Relaxed crystal structures

Li2AgF4 (P21/c), relaxed in r2SCAN:
{"group": "P2_1/c", "cell": {"a": 6.471, "b": 5.355, "c": 5.506, "beta": 116.16}, "sites": [["Li", "4e", 0.453, 0.7467, 0.4723], ["Ag", "2a", 0, 0, 0], ["F", "4e", 0.4398, 0.0267, 0.2236], ["F", "4e", 0.8846, 0.1948, 0.2423]]}

Li2AgF4 (P21/c), relaxed in r2SCAN:
{"group": "P2_1/c", "cell": {"a": 5.731, "b": 5.028, "c": 5.494, "beta": 98.52}, "sites": [["Li", "4e", 0.4495, 0.5167, 0.2333], ["Ag", "2a", 0, 0, 0], ["F", "4e", 0.4075, 0.2447, -0.0157], ["F", "4e", 0.8602, 0.1771, 0.2897]]}

Na2AgF4 (P21/c), relaxed in r2SCAN:
{"group": "P2_1/c", "cell": {"a": 6.193, "b": 5.734, "c": 6.469, "beta": 117.6}, "sites": [["Na", "4e", 0.2926, 0.4875, 0.2218], ["Ag", "2a", 0, 0, 0], ["F", "4e", 0.3403, 0.1464, 0.0769], ["F", "4e", 0.899, 0.195, 0.6129]]}

Na2AgF4 (Cmce), relaxed in r2SCAN:
{"group": "Cmce", "cell": {"a": 11.214, "b": 5.76, "c": 5.759}, "sites": [["Na", "8d", 0.3219, 0, 0], ["Ag", "4a", 0, 0, 0], ["F", "8e", 0.25, 0.2531, 0.25], ["F", "8f", 0, 0.18, 0.3198]]}

Li2CuF4 (P21/c), relaxed in r2SCAN:
{"group": "P2_1/c", "cell": {"a": 4.915, "b": 4.8, "c": 5.715, "beta": 94.93}, "sites": [["Li", "4e", 0.4799, 0.5022, 0.23], ["Cu", "2a", 0, 0, 0], ["F", "4e", 0.3333, 0.2269, 0.9937], ["F", "4e", 0.8064, 0.2716, 0.2735]]}
